Relaxed structures: Ag2Al2STe3

In Ag2Al2STe3, one S atom in 4 was replaced by O, As or Br. All runs used one cell of 32 atoms, in which the atoms and the lattice relaxed.

Ag2Al2STe3 (C2), relaxed in r2SCAN+D3(BJ):
{"group": "C2", "cell": {"a": 12.91, "b": 6.251, "c": 6.119, "beta": 116.74}, "sites": [["Ag", "4c", 0.1124, 0.9977, 0.8335], ["Al", "4c", 0.1181, 0.4618, 0.3851], ["S", "2b", 0, 0.2719, 0.5], ["Te", "2a", 0, 0.6991, 0], ["Te", "4c", 0.2479, 0.2186, 0.2648]]}

Ag2Al2STe3 (C2), relaxed in PBE0:
{"group": "C2", "cell": {"a": 12.989, "b": 6.29, "c": 6.171, "beta": 116.61}, "sites": [["Ag", "4c", 0.115, 0.9993, 0.8439], ["Al", "4c", 0.1174, 0.461, 0.3856], ["S", "2b", 0, 0.2703, 0.5], ["Te", "2a", 0, 0.694, 0], ["Te", "4c", 0.2497, 0.2211, 0.2707]]}

O substituting for S in Ag2Al2STe3 (C2), 1 in 4, relaxed in r2SCAN:
32
Lattice="-2.7626 6.3626 5.55 -2.7626 -6.3626 5.55 12.8152 0 -0.0514" pbc="T T T"
Ag 10.804 -0.048 0.917
Te 8.668 -1.72 1.546
Te 2.471 1.445 1.49
Al 6.552 -0.249 2.222
O 5.026 -0.814 2.749
S -1.381 1.722 2.775
Al 3.501 -0.249 3.277
Al 9.593 -3.378 3.359
Al 9.618 2.943 3.389
Te 1.384 -1.72 3.953
Te 7.582 1.445 4.009
Ag -0.751 -0.048 4.582
Ag 5.626 3.279 4.702
Ag 5.737 -3.706 5.245
Te -2.729 -1.916 5.53
Te 3.797 1.181 5.485
Te 10.019 4.447 5.518
Te 3.493 -5.181 5.564
Ag 1.553 2.657 5.804
Ag 1.664 -3.083 6.347
Ag 8.235 0.078 6.351
Te 6.188 -1.732 7.026
Te -0.407 1.297 7.051
Al 4.083 -0.282 7.632
Al -2.328 -3.42 7.66
Al -2.303 2.985 7.69
S 2.264 -1.48 8.299
S -4.144 1.786 8.325
Al 0.444 -0.282 8.967
Te 4.935 1.297 9.548
Te -1.66 -1.732 9.573
Ag -3.707 0.078 10.247

O substituting for S in Ag2Al2STe3 (C2), 1 in 4, relaxed in PBEsol:
32
Lattice="-2.7357 6.2384 5.4804 -2.7357 -6.2384 5.4804 12.8405 0 0.024" pbc="T T T"
Ag 10.847 -0.015 0.97
Te 8.729 -1.654 1.548
Te 2.502 1.426 1.454
Al 6.581 -0.25 2.248
S -1.368 1.648 2.74
O 5.052 -0.846 2.752
Al 3.524 -0.25 3.256
Al 9.637 -3.302 3.37
Al 9.654 2.89 3.412
Te 1.376 -1.654 3.957
Te 1.098 4.546 4.031
Te 7.602 1.426 4.05
Ag -0.742 -0.015 4.535
Ag 5.659 3.231 4.691
Ag 5.82 -3.706 5.274
Te 3.839 1.205 5.44
Te 3.53 -5.033 5.544
Te -2.7 -1.827 5.456
Te 10.069 4.412 5.529
Ag 1.55 2.532 5.71
Ag 1.71 -3.008 6.294
Ag 8.295 0.089 6.343
Te 6.271 -1.692 6.953
Te -0.382 1.249 6.982
Al -2.285 -3.348 7.573
Al 4.134 -0.298 7.562
Al -2.268 2.936 7.615
S 2.317 -1.511 8.233
S -4.104 1.703 8.221
Al 0.499 -0.298 8.903
Te 5.015 1.249 9.483
Ag -3.661 0.089 10.122

O substituting for S in Ag2Al2STe3 (C2), 1 in 4, relaxed in r2SCAN+D3(BJ):
32
Lattice="-2.7503 6.3239 5.4997 -2.7503 -6.3239 5.4997 12.7342 0 -0.0629" pbc="T T T"
Ag 10.742 -0.055 0.909
Te 8.616 -1.721 1.51
Te 2.455 1.418 1.474
Al 6.509 -0.279 2.195
O 4.992 -0.876 2.718
S -1.375 1.707 2.75
Al 3.475 -0.279 3.241
Al 9.526 -3.363 3.322
Al 9.542 2.919 3.33
Te 1.368 -1.721 3.926
Te 7.529 1.418 3.963
Te 1.095 4.611 4.003
Ag -0.758 -0.055 4.527
Ag 5.582 3.247 4.628
Ag 5.638 -3.59 5.076
Te 3.763 1.181 5.42
Te 9.938 4.422 5.446
Te 3.471 -5.143 5.517
Te -2.704 -1.902 5.49
Ag 1.595 2.734 5.86
Ag 1.651 -3.077 6.308
Ag 8.195 0.07 6.295
Te 6.138 -1.712 6.933
Te -0.39 1.304 6.968
Al -2.308 -3.405 7.607
Al 4.053 -0.27 7.555
Al -2.292 2.961 7.614
S 2.242 -1.467 8.218
S -4.126 1.769 8.25
Al 0.43 -0.27 8.881
Te 4.873 1.304 9.468
Ag -3.712 0.07 10.141

O substituting for S in Ag2Al2STe3 (C2), 1 in 4, relaxed in PBE0:
32
Lattice="-2.7562 6.3698 5.5609 -2.7562 -6.3698 5.5609 12.8182 0 -0.0353" pbc="T T T"
Ag 10.817 -0.058 0.897
Te 2.478 1.458 1.508
Te 8.674 -1.714 1.581
Al 6.557 -0.236 2.236
O 5.031 -0.792 2.763
S -1.378 1.717 2.78
Al 3.505 -0.236 3.29
Al 9.601 -3.382 3.379
Al 9.631 2.942 3.413
Te 1.388 -1.714 3.944
Te 7.584 1.458 4.018
Ag -0.755 -0.058 4.628
Ag 5.627 3.286 4.752
Ag 5.738 -3.702 5.266
Te -2.737 -1.938 5.544
Te 3.802 1.164 5.51
Te 10.043 4.432 5.542
Te 3.504 -5.206 5.576
Ag 1.568 2.668 5.82
Ag 1.678 -3.084 6.335
Ag 8.222 0.079 6.356
Te 6.194 -1.739 7.072
Te -0.393 1.306 7.082
Al -2.325 -3.428 7.674
Al 4.093 -0.284 7.662
Al -2.295 2.988 7.707
S 2.275 -1.483 8.324
S -4.134 1.79 8.341
Al 0.456 -0.284 8.985
Te -1.644 -1.739 9.575
Te 4.943 1.306 9.565
Ag -3.672 0.079 10.291

O substituting for S in Ag2Al2STe3 (C2), 1 in 4, relaxed in HSE06:
32
Lattice="-2.7573 6.373 5.5638 -2.7573 -6.373 5.5638 12.8249 0 -0.0344" pbc="T T T"
Ag 10.822 -0.06 0.897
Te 2.48 1.459 1.509
Te 8.678 -1.714 1.584
Al 6.56 -0.235 2.238
O 5.034 -0.79 2.765
S -1.379 1.716 2.782
Al 3.507 -0.235 3.292
Al 9.606 -3.384 3.382
Al 9.636 2.943 3.415
Te 1.39 -1.714 3.946
Te 7.588 1.459 4.021
Ag -0.754 -0.06 4.633
Ag 5.63 3.288 4.757
Ag 5.741 -3.704 5.272
Te -2.738 -1.939 5.547
Te 3.804 1.164 5.514
Te 10.049 4.434 5.546
Te 3.507 -5.209 5.579
Ag 1.569 2.669 5.821
Ag 1.68 -3.085 6.336
Ag 8.226 0.079 6.359
Te 6.197 -1.74 7.077
Te -0.392 1.308 7.086
Al -2.326 -3.43 7.678
Al 4.096 -0.285 7.668
Al -2.296 2.989 7.711
S 2.277 -1.484 8.328
S -4.136 1.79 8.346
Al 0.457 -0.285 8.989
Te -1.644 -1.74 9.58
Te 4.945 1.308 9.571
Ag -3.673 0.079 10.298

As substituting for S in Ag2Al2STe3 (C2), 1 in 4, spin-polarized, relaxed in r2SCAN:
32
Lattice="-2.8162 6.3265 5.4601 -2.8162 -6.3265 5.4601 13.1098 0 -0.0342" pbc="T T T"
Ag 11.253 -0.029 0.893
Te 2.463 1.434 1.455
Al 7.094 -0.237 2.077
As 5.147 -1.517 2.713
S -1.408 1.762 2.73
Al 9.842 -3.398 3.314
Al 3.2 -0.237 3.349
Al 9.844 2.954 3.301
Te 1.156 -1.75 4.023
Te 7.831 1.434 3.971
Te 1.263 4.557 4.069
Ag 5.71 -3.269 4.479
Ag -0.959 -0.029 4.533
Ag 5.69 3.116 4.551
Te 3.76 -5.049 5.441
Te 10.232 -1.891 5.442
Te 3.718 1.277 5.445
Te -2.754 4.435 5.444
Ag 1.787 -3.211 6.335
Ag 8.299 0.009 6.337
Ag 1.767 3.057 6.407
Te 6.215 -1.769 6.817
Te -0.377 1.346 6.916
Te 6.322 4.576 6.863
Al 4.18 -0.252 7.525
Al -2.366 -3.373 7.585
Al -2.365 2.929 7.571
S 2.331 -1.441 8.173
S -4.224 1.739 8.19
Al 0.481 -0.252 8.821
Te 5.038 1.346 9.43
Ag -3.638 0.009 10.009

As substituting for S in Ag2Al2STe3 (C2), 1 in 4, spin-polarized, relaxed in PBEsol:
32
Lattice="-2.7786 6.1824 5.3934 -2.7786 -6.1824 5.3934 13.1443 0 0.0743" pbc="T T T"
Ag 11.294 -0.019 0.97
Te 2.515 1.412 1.45
Al 7.093 -0.269 2.134
As 5.183 -1.606 2.734
S -1.389 1.667 2.697
Al 3.273 -0.269 3.334
Al 9.893 -3.323 3.358
Al 9.899 2.883 3.366
Te 1.175 -1.694 4.032
Te 7.851 1.412 4.017
Te 1.255 4.478 4.048
Ag -0.928 -0.019 4.498
Ag 5.799 -3.209 4.578
Ag 5.745 3.071 4.57
Te 3.801 -4.893 5.444
Te 3.786 1.289 5.417
Te -2.704 4.378 5.387
Te 10.291 -1.804 5.474
Ag 1.842 -3.111 6.291
Ag 8.378 0.043 6.334
Ag 1.789 2.974 6.283
Te 6.332 -1.705 6.814
Te -0.303 1.313 6.831
Te 6.412 4.488 6.829
Al -2.312 -3.3 7.495
Al 4.252 -0.249 7.493
Al -2.306 2.859 7.503
S 2.404 -1.46 8.127
S -4.168 1.646 8.09
Al 0.557 -0.249 8.762
Te 5.111 1.313 9.424
Ag -3.57 0.043 9.921

As substituting for S in Ag2Al2STe3 (C2), 1 in 4, spin-polarized, relaxed in r2SCAN+D3(BJ):
32
Lattice="-2.8034 6.3052 5.4064 -2.8034 -6.3052 5.4064 13.029 0 -0.0449" pbc="T T T"
Ag 11.188 -0.047 0.927
Te 2.434 1.423 1.417
Al 7.066 -0.221 2.045
As 5.113 -1.469 2.681
S -1.402 1.776 2.703
Al 9.768 -3.384 3.278
Al 3.16 -0.221 3.316
Al 9.771 2.955 3.256
Te 7.792 1.423 3.945
Te 1.154 -1.757 3.998
Te 1.266 4.525 4.059
Ag 5.676 -3.276 4.362
Ag -0.962 -0.047 4.435
Ag 5.649 3.093 4.458
Te 3.735 -5.01 5.379
Te 10.16 -1.865 5.38
Te 3.687 1.296 5.389
Te -2.737 4.44 5.388
Ag 1.773 -3.212 6.31
Ag 8.234 -0.005 6.309
Ag 1.746 3.029 6.406
Te 6.156 -1.78 6.709
Te -0.395 1.32 6.824
Te 6.268 4.548 6.77
Al 4.157 -0.248 7.439
Al -2.349 -3.35 7.512
Al -2.346 2.922 7.49
S 2.309 -1.423 8.087
S -4.205 1.748 8.11
Al 0.462 -0.248 8.735
Te 5.014 1.32 9.351
Ag -3.615 -0.005 9.865

As substituting for S in Ag2Al2STe3 (C2), 1 in 4, spin-polarized, relaxed in PBE0:
32
Lattice="-2.8154 6.3399 5.4676 -2.8154 -6.3399 5.4676 13.113 0 -0.0307" pbc="T T T"
Ag 11.253 -0.024 0.853
Te 2.463 1.454 1.476
Al 7.109 -0.219 2.08
As 5.149 -1.504 2.718
S -1.408 1.758 2.734
Al 9.854 -3.406 3.327
Al 9.854 2.96 3.295
Al 3.189 -0.219 3.357
Te 1.152 -1.742 4.002
Te 7.834 1.454 3.961
Te 1.264 4.566 4.077
Ag 5.705 -3.295 4.497
Ag -0.955 -0.024 4.584
Ag 5.701 3.136 4.6
Te 3.751 -5.082 5.446
Te -2.755 4.422 5.444
Te 10.238 -1.918 5.461
Te 3.731 1.258 5.459
Ag 1.782 -3.204 6.305
Ag 8.302 0.012 6.311
Ag 1.777 3.044 6.407
Te 6.218 -1.774 6.827
Te 6.331 4.598 6.903
Te -0.376 1.355 6.951
Al 4.185 -0.262 7.538
Al -2.372 -3.379 7.609
Al -2.371 2.933 7.577
S 2.333 -1.445 8.186
S -4.223 1.739 8.201
Al 0.482 -0.262 8.834
Te 5.043 1.355 9.421
Ag -3.635 0.012 10.061

As substituting for S in Ag2Al2STe3 (C2), 1 in 4, spin-polarized, relaxed in HSE06:
32
Lattice="-2.8171 6.3397 5.4741 -2.8171 -6.3397 5.4741 13.1195 0 -0.0315" pbc="T T T"
Ag 11.257 -0.022 0.849
Te 2.466 1.452 1.479
Al 7.107 -0.225 2.083
As 5.151 -1.514 2.721
S -1.409 1.756 2.737
Al 9.859 -3.406 3.329
Al 9.859 2.959 3.301
Al 3.195 -0.225 3.359
Te 1.151 -1.741 4.007
Te 7.837 1.452 3.963
Te 1.263 4.57 4.076
Ag 5.71 -3.291 4.514
Ag -0.955 -0.022 4.594
Ag 5.704 3.134 4.608
Te 3.755 -5.082 5.453
Te 10.243 -1.918 5.465
Te 3.731 1.257 5.463
Te -2.758 4.421 5.452
Ag 1.782 -3.205 6.309
Ag 8.307 0.013 6.315
Ag 1.776 3.049 6.402
Te 6.222 -1.77 6.841
Te 6.334 4.599 6.91
Te -0.374 1.358 6.96
Al 4.184 -0.26 7.547
Al -2.374 -3.381 7.616
Al -2.373 2.934 7.588
S 2.334 -1.447 8.195
S -4.226 1.737 8.211
Al 0.484 -0.26 8.844
Te 5.043 1.358 9.43
Ag -3.639 0.013 10.076

Br substituting for S in Ag2Al2STe3 (C2), 1 in 4, relaxed in r2SCAN:
32
Lattice="-2.8792 6.2703 5.5265 -2.8792 -6.2703 5.5265 13.3389 0 -0.0669" pbc="T T T"
Ag 11.519 0.055 0.8
Te 2.447 1.39 1.56
Al 7.434 -0.29 1.946
Br 5.23 -1.393 2.73
S -1.44 1.766 2.763
Al 10.057 -3.355 3.283
Al 10.045 2.956 3.345
Al 3.026 -0.29 3.513
Te 8.012 1.39 3.9
Te 0.987 -1.788 4.197
Ag 5.824 3.015 4.482
Ag -1.059 0.055 4.659
Ag 5.892 -3.398 4.871
Te 10.359 -1.867 5.437
Te 3.758 -5.011 5.487
Te 3.822 1.26 5.499
Te -2.779 4.404 5.549
Ag 1.689 2.873 6.115
Ag 8.432 0.044 6.312
Ag 1.756 -3.255 6.504
Te 6.593 4.482 6.789
Te 6.341 -1.68 6.969
Te -0.421 1.405 7.039
Al -2.464 -3.315 7.641
Al 4.23 -0.239 7.626
Al -2.477 2.915 7.703
S 2.351 -1.405 8.256
S -4.319 1.682 8.29
Al 0.471 -0.239 8.886
Te -1.64 -1.68 9.543
Te 5.122 1.405 9.474
Ag -3.731 0.044 10.2

Br substituting for S in Ag2Al2STe3 (C2), 1 in 4, relaxed in PBEsol:
32
Lattice="-2.8422 6.1575 5.4531 -2.8422 -6.1575 5.4531 13.3142 0 0.0104" pbc="T T T"
Ag 11.493 0.06 0.849
Te 2.481 1.366 1.529
Al 7.423 -0.291 1.966
Br 5.236 -1.432 2.732
S -1.421 1.669 2.727
Al 10.054 -3.295 3.31
Al 10.043 2.891 3.361
Al 3.049 -0.291 3.497
Te 7.991 1.366 3.935
Te 1.231 4.509 4.021
Te 0.995 -1.754 4.192
Ag 5.841 2.98 4.469
Ag -1.021 0.06 4.614
Ag 5.888 -3.324 4.83
Te 10.376 -1.791 5.448
Te 3.768 -4.879 5.458
Te 3.862 1.279 5.459
Te -2.746 4.367 5.468
Ag 1.742 2.834 6.086
Ag 8.463 0.056 6.301
Ag 1.789 -3.177 6.448
Te 6.634 4.404 6.725
Te 6.399 -1.648 6.896
Te -0.358 1.382 6.939
Al -2.414 -3.266 7.555
Al 4.274 -0.248 7.567
Al -2.425 2.863 7.607
S 2.394 -1.43 8.185
S -4.263 1.606 8.18
Al 0.513 -0.248 8.803
Te 5.146 1.382 9.431
Ag -3.675 0.056 10.069

Br substituting for S in Ag2Al2STe3 (C2), 1 in 4, relaxed in r2SCAN+D3(BJ):
32
Lattice="-2.8682 6.2273 5.4841 -2.8682 -6.2273 5.4841 13.2675 0 -0.077" pbc="T T T"
Ag 11.464 0.053 0.797
Te 2.429 1.364 1.547
Al 7.405 -0.304 1.908
Br 5.2 -1.377 2.704
S -1.434 1.756 2.742
Al 9.996 -3.329 3.243
Al 9.982 2.935 3.309
Al 2.994 -0.304 3.499
Te 7.97 1.364 3.861
Te 1.235 4.556 3.994
Te 0.97 -1.79 4.195
Ag 5.782 2.972 4.397
Ag -1.065 0.053 4.61
Ag 5.839 -3.346 4.776
Te 3.736 -4.963 5.44
Te 10.295 -1.845 5.385
Te 3.795 1.264 5.451
Te -2.764 4.383 5.506
Ag 1.692 2.881 6.115
Ag 8.378 0.042 6.271
Ag 1.749 -3.256 6.494
Te 6.561 4.437 6.696
Te 6.296 -1.671 6.897
Te -0.422 1.401 6.972
Al -2.451 -3.292 7.582
Al 4.206 -0.232 7.561
Al -2.465 2.899 7.648
S 2.331 -1.387 8.188
S -4.302 1.671 8.226
Al 0.457 -0.232 8.814
Te 5.085 1.401 9.403
Ag -3.715 0.042 10.105
